Relaxed surfaces of NbTeKO6 (P41)

Miller indices refer to the conventional cell with roughly a = 7.3 Å, c = 10.3 Å. A slab's termination, or an adsorbate's site, needn't be the most stable one. Unless it was free, the lattice is the bulk crystal's, which may come from another functional.

A (111) slab (12 K, 12 Nb, 72 O and 12 Te atoms), relaxed in r2SCAN with the first 40 atoms held:
108
Lattice="10.2931 0 0 5.1465 11.5082 0 0 0 29.1659" pbc="T T F"
K 2.691 1.523 12.037
O 5.655 1.122 12.14
O 9.651 1.156 12.179
O 10.339 7.463 12.383
O 12.916 6.578 12.734
Te 11.583 10.931 12.732
Te 3.856 5.149 12.788
O 5.113 3.636 12.867
O 7.619 2.875 13.066
O 8.351 9.184 13.276
O 12.252 9.237 13.27
O 2.652 3.955 13.646
K 5.452 9.39 13.566
O 7.67 0.237 13.907
Nb 8.993 1.753 13.908
O 10.279 3.164 13.916
Nb 11.593 7.488 13.946
O 10.283 10.981 14.118
O 4.638 5.696 14.502
O 10.935 5.747 14.505
O 10.247 0.488 14.826
K 7.602 5.853 14.885
O 7.641 11.228 15.041
Nb 11.559 4.039 15.09
O 10.307 8.342 15.07
Nb 9.028 9.806 15.066
O 12.967 7.488 15.349
O 1.942 2.235 15.666
O 8.334 2.261 15.713
K 4.841 2.59 15.657
O 7.641 8.6 15.865
O 5.18 7.785 16.077
Te 1.255 0.562 16.209
O 2.652 4.873 16.243
Te 3.891 6.312 16.216
O 10.303 3.986 16.599
K 12.984 10.73 16.64
O 5.655 10.329 16.744
O 9.651 10.362 16.783
O 5.193 5.162 16.986
O 10.064 7.145 7.014
O 5.027 9.606 7.807
O 7.83 8.971 7.907
Te 8.917 7.557 8.297
Te 0.986 1.727 8.427
O 1.877 0.084 8.624
O 9.449 0.848 8.58
O 2.852 2.59 8.701
O 2.495 5.437 8.693
O 7.891 6.144 8.883
Nb 6.167 9.754 9.085
O 5.227 5.288 9.22
K 4.566 0.228 9.281
Nb 3.596 4.252 9.362
O 5.886 7.938 9.808
O 9.928 8.021 9.823
O 10.869 2.08 10.22
O 5.063 2.799 10.244
K 12.934 7.97 10.179
O 7.686 2.014 10.442
Nb 6.414 6.239 10.393
Nb 9.081 0.639 10.476
O 5.074 10.555 10.465
O 7.901 9.739 10.614
O 7.14 4.531 11.109
O 3.047 4.493 11.173
O 12.803 10.935 11.214
K 9.945 4.636 11.49
O 7.875 7.093 11.514
O 10.336 10.09 11.485
Te 6.393 2.851 11.565
Te 9.013 8.624 11.605
O 5.103 6.257 11.873
Te 6.445 8.616 17.318
Te 9.017 2.811 17.394
O 7.877 4.326 17.449
O 10.262 1.304 17.456
O 2.477 0.597 17.642
K 10.655 7.484 17.662
O 7.156 6.919 17.832
O 3.252 6.862 17.894
O 7.898 1.713 18.392
Nb 6.411 5.192 18.5
O 7.669 9.409 18.519
O 5.146 8.699 18.674
O 5.188 0.73 18.798
Nb 8.771 11.074 18.793
O 9.961 3.394 19.12
O 5.928 3.496 19.186
O 12.63 8.891 19.326
O 5.335 6.12 19.728
Nb 3.829 7.4 19.829
O 10.004 9.603 19.774
K 5.031 11.246 19.815
Nb 6.267 1.757 19.985
O 7.974 5.364 20.105
O 2.777 0.004 20.267
Te 9.023 3.948 20.639
Te 11.634 9.741 20.626
O 12.36 11.436 20.561
O 12.989 6.334 20.704
K 7.269 8.065 20.843
K 3.039 3.702 21.043
O 7.935 2.575 21.142
O 4.536 8.529 21.099
O 5.163 1.956 21.307
O 10.296 4.333 21.82
O 11.552 9.049 22.258

A (111) slab (12 K, 12 Nb, 72 O and 12 Te atoms), relaxed in r2SCAN with the first 41 atoms held:
108
Lattice="10.2931 0 0 5.1465 11.5082 0 0 0 29.4086" pbc="T T F"
O 5.157 6.287 12.238
K 2.691 1.523 12.279
O 5.655 1.122 12.383
O 9.651 1.156 12.422
O 10.339 7.463 12.626
Te 3.856 5.149 13.031
O 12.916 6.578 12.977
Te 11.583 10.931 12.974
O 5.113 3.636 13.109
O 7.619 2.875 13.309
O 8.351 9.184 13.519
O 12.252 9.237 13.512
K 5.452 9.39 13.809
O 2.652 3.955 13.889
O 7.67 0.237 14.15
Nb 8.993 1.753 14.151
O 10.279 3.164 14.159
Nb 11.593 7.488 14.189
O 10.283 10.981 14.361
O 4.638 5.696 14.745
O 10.935 5.747 14.748
O 10.247 0.488 15.069
K 7.602 5.853 15.128
Nb 11.559 4.039 15.333
O 10.307 8.342 15.313
Nb 9.028 9.806 15.308
O 7.641 11.228 15.283
O 12.967 7.488 15.592
O 1.942 2.235 15.909
K 4.841 2.59 15.9
O 8.334 2.261 15.955
O 7.641 8.6 16.108
O 5.18 7.785 16.32
Te 1.255 0.562 16.452
O 2.652 4.873 16.486
Te 3.891 6.312 16.458
O 10.303 3.986 16.842
K 12.984 10.73 16.883
O 5.655 10.329 16.986
O 9.651 10.362 17.025
O 5.193 5.162 17.229
O 11.335 2.363 6.871
O 10.282 7.109 7.431
K 13.256 7.532 7.954
O 5.01 9.351 8.018
O 7.872 8.819 8.062
O 7.057 11.409 8.419
Te 1.415 1.667 8.457
O 2.679 4.911 8.5
Te 8.991 7.487 8.597
O 8.278 0.134 8.917
O 7.98 6.085 9.225
Nb 6.21 9.673 9.224
O 2.983 2.273 9.261
K 5.543 0.223 9.445
O 5.223 5.362 9.529
Nb 3.777 4.17 9.644
O 10.489 1.919 9.82
O 5.954 7.931 10.08
O 9.965 8.032 10.105
Nb 8.926 0.475 10.504
O 5.13 2.767 10.463
O 5.256 10.682 10.507
O 7.722 2.087 10.699
Nb 6.448 6.289 10.765
O 7.907 9.689 10.822
K 9.791 4.198 11.42
O 7.119 4.545 11.391
O 3.066 4.561 11.362
O 12.757 10.915 11.494
Te 6.431 2.84 11.816
O 7.887 7.106 11.833
Te 9.046 8.637 11.824
O 10.287 10.143 11.775
Te 8.987 2.829 17.616
K 10.712 6.718 17.634
Te 6.423 8.635 17.615
O 10.266 1.334 17.716
O 7.844 4.345 17.738
O 2.449 0.565 17.986
O 3.152 6.831 18.106
O 7.178 6.958 18.136
O 7.88 1.721 18.638
Nb 9.039 10.965 18.622
O 5.081 0.951 18.799
Nb 6.354 5.259 18.798
O 7.691 9.497 18.794
O 5.12 8.737 18.969
O 12.031 8.62 19.214
O 9.905 3.432 19.397
O 5.916 3.564 19.56
O 5.189 6.224 19.898
Nb 3.59 7.526 19.867
K 14.974 11.313 19.912
O 9.94 10.08 20.075
Nb 6.237 1.725 20.157
O 7.896 5.398 20.388
O 12.281 11.405 20.561
Te 11.758 9.623 20.775
Te 8.923 3.949 20.897
O 13.017 6.409 20.892
O 13.629 9.141 21.048
K 8.552 8.001 21.102
K 3.743 4.097 21.278
O 7.845 2.552 21.377
O 5.09 1.772 21.465
O 10.082 4.419 22.159
O 10.995 8.909 22.232

A (100) slab (8 K, 8 Nb, 48 O and 8 Te atoms), relaxed in r2SCAN with the first 34 atoms held:
72
Lattice="7.2783 0 0 0 10.2933 0 0 0 30.788" pbc="T T F"
O 4.018 6.427 12.245
O 6.815 6.432 12.199
O 0.444 9.005 12.218
O 3.228 8.956 12.236
K 2.119 4.124 13.441
O 1.898 0.646 13.638
O 5.37 4.445 13.598
Te 3.614 7.702 13.594
Nb 7.254 7.739 13.569
O 1.843 7.018 13.663
O 5.395 8.366 13.653
K 5.592 1.55 13.874
O 3.975 6.384 15.011
O 6.797 6.383 14.983
O 0.49 9 15.015
O 3.256 8.958 15.058
Te 5.439 5.129 15.369
Te 1.839 10.276 15.419
O 4.022 3.811 15.73
O 0.481 1.236 15.805
O 3.303 1.238 15.777
O 6.788 3.854 15.773
K 1.686 6.697 16.914
O 5.436 1.871 17.125
O 1.883 3.22 17.135
O 5.381 5.793 17.15
Nb 0.025 2.593 17.219
Te 3.664 2.556 17.194
O 1.908 9.591 17.191
K 5.159 9.27 17.347
O 3.26 1.28 18.543
O 0.463 1.285 18.589
O 4.05 3.809 18.552
O 6.834 3.859 18.57
O 2.051 9.293 6.91
Te 1.922 0.079 8.31
O 0.556 1.291 8.275
O 3.518 1.044 8.526
O 0.306 4.321 8.531
O 5.558 2.334 9.369
O 2.392 3.283 9.527
K 2.35 6.04 9.501
Nb 0.218 2.981 9.607
O 1.83 9.335 9.84
O 5.067 5.714 9.995
Te 3.864 2.322 10.106
K 5.359 8.539 10.578
O 1.014 1.425 11.015
O 3.695 0.848 11.21
O 7.03 3.877 11.191
O 4.212 3.475 11.527
Nb 5.505 5.146 11.617
Nb 1.817 10.285 11.817
Nb 5.462 5.139 18.971
Nb 1.773 -0.001 19.171
O 3.067 8.621 19.261
O 3.583 5.995 19.578
O 0.248 9.024 19.597
O 6.265 6.571 19.773
K 1.92 3.392 20.21
Te 3.415 7.468 20.682
O 2.211 0.567 20.793
O 5.448 4.188 20.948
Nb 7.06 8.127 21.181
K 4.928 0.894 21.287
O 4.886 8.43 21.261
O 1.721 7.481 21.419
O 3.76 6.19 22.262
O 6.972 9.467 22.257
Te 5.356 5.226 22.478
O 6.723 6.438 22.513
O 5.227 4.147 23.878

A (102) slab (12 K, 12 Nb, 72 O and 12 Te atoms), relaxed in r2SCAN with the first 38 atoms held:
108
Lattice="7.2783 0 0 0 17.8282 0 0 0 28.0846" pbc="T T F"
O 1.883 15.294 11.9
O 1.898 10.721 11.982
Te 5.439 0.01 12.439
Te 1.839 8.884 12.468
K 5.159 6.729 12.76
O 1.908 7.042 12.932
K 5.592 11.051 12.856
O 1.843 2.494 12.997
O 6.797 1.05 13.24
O 4.05 14.478 13.2
O 3.975 1.028 13.258
O 6.834 14.492 13.25
Te 3.614 2.945 13.516
Nb 7.254 2.987 13.532
O 0.481 9.292 13.715
O 3.303 9.316 13.7
O 0.444 4.821 13.785
O 3.228 4.778 13.755
O 5.381 16.768 14.01
O 5.395 3.281 14.092
Nb 1.814 5.934 14.599
Nb 5.464 14.888 14.571
K 1.686 17.482 14.612
K 2.119 12.889 14.708
O 5.436 8.581 14.996
O 5.37 12.947 15.06
O 3.26 7.083 15.332
O 0.49 2.534 15.396
O 3.256 2.475 15.386
O 0.463 7.048 15.362
Nb 0.025 8.921 15.639
Te 3.664 8.92 15.594
O 4.022 10.841 15.774
O 6.788 10.83 15.833
O 4.018 15.196 15.898
O 6.815 15.236 15.875
O 1.883 9.351 16.102
O 1.898 4.778 16.184
O 6.732 7.626 8.184
Te 1.846 15.568 8.351
Te 5.46 5.678 8.507
O 1.703 17.383 8.493
O 2.089 8.419 8.75
O 1.933 12.974 8.662
K 6.217 17.641 8.844
O 6.281 2.48 8.873
O 4.276 4.362 9.247
O 4.184 7.012 9.151
O 0.492 10.668 9.226
K 5.536 12.383 9.194
Nb 0.214 8.814 9.33
O 3.371 10.68 9.405
O 0.348 15.211 9.429
Te 3.756 8.861 9.542
O 3.365 15.319 9.519
O 5.539 9.344 9.865
O 6.502 5.289 9.99
Nb 1.828 11.985 10.113
Nb 5.578 3.13 10.351
O 5.444 14.477 10.842
K 2.008 0.704 10.926
O 5.336 1.132 10.896
K 1.879 5.033 10.893
O 0.425 12.961 11.008
O 0.557 8.285 11.112
O 3.252 13.014 11.08
O 3.385 8.379 11.296
Te 3.672 14.852 11.405
Nb 0.014 14.83 11.457
O 6.966 3.31 11.622
O 4.031 16.768 11.602
O 6.795 16.768 11.6
O 4 3.348 11.693
Te 1.847 2.986 16.641
Te 5.398 11.85 16.65
O 1.763 14.506 16.865
K 5.174 5.886 16.957
O 1.811 1.111 17.158
O 4.084 8.542 17.352
O 6.892 8.48 17.443
O 3.887 12.854 17.362
O 6.744 12.924 17.445
K 5.242 0.145 17.487
Te 3.513 14.726 17.672
Nb 7.277 14.732 17.73
O 0.438 3.434 17.846
O 3.327 3.282 17.905
O 3.034 16.531 18.146
O 0.276 16.703 18.078
O 5.345 10.824 18.232
O 5.291 15.063 18.309
Nb 1.637 0.001 18.669
Nb 5.692 9.009 18.906
K 1.984 9.191 18.89
O 5.445 2.339 19.103
O 5.158 7.078 19.348
O 1.187 14.383 19.258
O 2.557 14.138 19.384
O 3.281 0.834 19.634
Nb 0.021 2.956 19.661
O 0.509 0.954 19.796
Te 3.668 2.651 19.756
O 1.895 3.194 20.129
O 4.338 8.068 20.059
O 6.93 9.332 20.094
O 6.808 4.302 20.631
O 4.226 3.421 21.279
K 5.056 5.884 21.64

A (112) slab (12 K, 12 Nb, 72 O and 12 Te atoms), relaxed in r2SCAN with the first 44 atoms held:
108
Lattice="10.2931 0 0 0 14.5567 0 0 0 26.5006" pbc="T T F"
O 0.046 3.199 11.331
O 0.033 5.975 11.298
O 2.623 2.248 11.384
O 2.494 6.815 11.354
O 2.494 9.569 11.403
O 10.247 10.366 11.442
O 10.279 13.192 11.426
O 2.652 14.028 11.419
O 8.351 4.549 12.722
O 1.959 4.601 12.732
O 0.508 8.178 12.734
O 0.642 0.899 12.801
O 4.638 0.852 12.782
Nb 1.3 2.728 12.821
Te 1.29 6.379 12.758
O 4.505 8.197 12.782
K 7.837 8.591 12.763
Te 1.255 9.998 12.778
O 1.942 11.757 12.792
O 8.334 11.767 12.844
Nb 1.265 13.651 12.816
K 4.841 12.097 12.896
K 5.452 4.653 13.062
K 7.602 0.88 13.195
O 10.283 5.987 14.089
O 2.524 6.779 14.13
O 2.674 2.284 14.152
O 0.014 3.182 14.157
O 2.473 9.548 14.167
O 10.26 10.333 14.218
O 0.01 13.124 14.23
O 2.652 14.077 14.173
Te 3.891 0.895 14.602
Nb 9.028 4.573 14.616
Nb 3.846 8.217 14.611
Te 9.003 11.793 14.622
O 5.18 2.336 14.937
O 7.641 3.176 14.993
O 7.641 5.93 15.042
O 7.769 13.165 15.023
O 5.193 14.116 14.97
O 5.1 6.727 15.081
O 5.133 9.553 15.065
O 7.799 10.389 15.058
O 4.746 2.903 7.998
O 6.97 7.606 8.211
O 10.236 3.742 8.446
O 6.462 4.74 8.688
O 6.878 1.029 8.847
O 9.87 4.838 9.016
Nb 6.058 2.809 9.113
O 10.061 11.706 9.136
O 3.911 0.461 9.23
Te 6.158 13.807 9.275
Nb 6.412 6.448 9.41
O 4 9.21 9.387
Te 6.073 10.005 9.401
K 2.74 4.419 9.74
K 9.735 8.345 9.686
K 2.486 11.76 9.762
K 9.659 0.963 9.862
O 4.598 6.481 10.049
O 7.84 13.29 9.979
O 7.815 10.353 10.203
O 5.324 11.543 10.157
O 7.88 3.23 10.331
O 7.875 6.111 10.647
Nb 9.136 11.836 10.617
O 5.134 2.471 10.735
O 6.008 8.55 10.704
Nb 3.903 8.161 10.929
Te 3.911 0.875 11.023
Te 9.018 4.542 10.989
O 5.59 14.239 11.017
K 0.207 8.524 16.241
O 7.209 0.921 16.278
O 3.108 0.977 16.347
Te 6.426 2.64 16.407
O 9.759 4.666 16.431
Te 6.399 6.327 16.41
Nb 6.432 10.098 16.399
O 5.793 11.81 16.403
O 9.851 11.757 16.378
O 5.724 4.532 16.488
O 6.893 8.116 16.544
O 2.989 8.174 16.555
Nb 6.556 13.655 16.57
K 0.625 14.385 16.572
O 5.161 2.258 17.68
O 7.927 12.985 17.702
O 7.739 3.009 17.811
O 7.578 6.006 17.906
O 4.983 6.609 17.914
O 7.664 10.37 17.943
O 5.01 9.68 18.009
O 5.409 14.097 17.989
Nb 3.752 0.552 18.147
Nb 8.819 4.542 18.051
Te 3.986 8.182 18.102
Te 9.152 11.501 18.16
O 0.053 10.124 18.41
O 2.571 13.774 18.441
K 3.785 4.143 18.826
O 9.851 4.541 19.43
O 3.313 1.685 19.459
O 9.83 12.565 19.461
O 2.986 8.073 19.565
K 1.989 11.559 19.711

A (103) slab (16 K, 16 Nb, 96 O and 16 Te atoms), relaxed in r2SCAN with the first 55 atoms held:
144
Lattice="7.2783 0 0 0 24.1395 0 0 0 28.043" pbc="T T F"
O 5.436 13.496 12.031
O 1.843 1.267 12.107
O 0.463 11.922 12.125
O 3.26 11.962 12.101
O 3.975 23.917 12.109
O 6.797 23.941 12.095
O 1.898 9.545 12.54
K 2.119 17.789 12.498
O 5.381 21.73 12.486
K 5.159 5.478 12.611
Te 3.614 1.621 12.697
Nb 7.254 1.659 12.719
Te 1.839 7.651 12.699
Nb 0.025 13.719 12.724
Te 3.664 13.726 12.68
Nb 5.464 19.781 12.711
O 1.908 5.757 12.835
O 5.37 17.785 12.855
O 4.022 15.586 13.191
O 6.788 15.565 13.248
K 1.686 22.328 13.203
O 5.395 1.851 13.322
O 0.444 3.421 13.288
O 3.228 3.384 13.251
O 1.883 14.062 13.255
K 5.592 9.717 13.458
O 0.481 7.836 13.998
O 3.303 7.862 13.987
O 4.018 19.853 14.071
O 6.815 19.897 14.056
Te 5.439 16.474 14.229
Nb 1.814 4.375 14.284
O 4.05 13.032 14.393
O 6.834 13.037 14.445
O 3.256 0.832 14.456
O 0.49 0.889 14.477
O 5.436 6.913 15.135
O 0.463 5.339 15.229
O 3.26 5.379 15.205
O 3.975 17.333 15.212
O 6.797 17.358 15.199
O 1.843 18.823 15.21
O 1.898 2.961 15.644
K 2.119 11.206 15.601
O 5.381 15.146 15.589
K 5.159 23.034 15.715
Te 1.839 1.067 15.802
Nb 0.025 7.136 15.827
Te 3.664 7.143 15.783
Nb 5.464 13.198 15.815
Te 3.614 19.177 15.8
Nb 7.254 19.215 15.823
O 1.908 23.313 15.939
O 5.37 11.201 15.958
O 4.022 9.002 16.295
O 3.121 20.959 7.878
O 4.278 8.628 7.96
O 6.536 2.026 8.094
Te 5.307 5.24 8.368
O 0.687 15.422 8.439
O 0.537 18.828 8.404
O 6.67 6.977 8.542
O 4.255 3.606 8.682
Nb 1.627 17.319 8.822
O 3.077 15.688 8.86
O 3.215 18.403 9.04
O 5.46 20.001 8.972
O 1.909 7.87 9.185
O 1.939 12.607 9.446
Nb 5.626 2.343 9.547
O 4.109 6.218 9.507
Te 3.633 20.278 9.504
Te 3.753 8.198 9.649
Te 1.847 14.448 9.632
O 6.378 4.466 9.688
Nb 0.075 8.152 9.728
Nb 7.23 20.23 9.685
K 1.851 23.889 9.673
O 5.363 0.304 9.774
K 5.431 11.591 9.93
O 0.499 10.091 10.022
O 1.828 20.595 10.144
O 6.817 22.101 10.116
O 3.246 10.003 10.193
O 4.012 22.139 10.151
K 1.866 4.16 10.357
O 5.493 8.609 10.401
K 5.483 16.283 10.375
O 1.076 17.14 10.451
O 6.95 2.298 10.939
O 0.462 14.454 10.89
O 4.016 2.318 10.986
O 3.271 14.513 10.973
Nb 1.829 10.928 11.134
Te 5.42 23.088 11.087
O 4.09 19.616 11.248
O 6.869 19.488 11.303
O 0.424 7.381 11.42
O 3.308 7.537 11.454
O 1.866 7.537 16.335
O 3.257 20.994 16.281
O 5.412 19.483 16.407
K 5.508 3.81 16.451
K 1.945 15.846 16.465
O 6.714 8.886 16.682
O 0.551 20.841 16.689
O 3.49 1.262 16.866
O 3.689 13.308 16.854
O 0.626 1.345 17.232
O 6.822 6.205 17.442
Te 5.272 9.912 17.436
O 6.568 13.509 17.355
O 4.108 6.463 17.471
O 0.553 18.175 17.509
O 3.203 18.429 17.521
Nb 2.004 21.946 17.479
O 3.72 10.901 18.122
O 5.653 0.095 18.263
O 3.438 23.031 18.274
O 1.55 12.051 18.409
Te 3.907 0.76 18.629
O 6.541 10.704 18.617
Te 3.299 12.795 18.588
O 0.661 22.716 18.664
O 4.869 8.69 18.824
K 1.844 8.962 18.81
O 2.438 20.573 18.826
Nb 5.778 6.927 18.942
Te 1.688 18.82 18.886
K 5.574 20.877 18.924
Nb 0.29 0.418 19.003
Nb 6.925 12.579 19.027
O 4.469 2.39 19.179
O 2.703 14.389 19.209
K 2.843 4.472 19.43
O 2.219 0.867 19.483
O 4.942 12.862 19.518
O 7.268 7.411 19.836
O 0.228 19.361 19.855
O 4.97 5.773 20.022
O 2.544 17.667 19.965
K 4.391 15.946 20.336
O 6.981 0.929 20.529
O 0.116 13.261 20.53
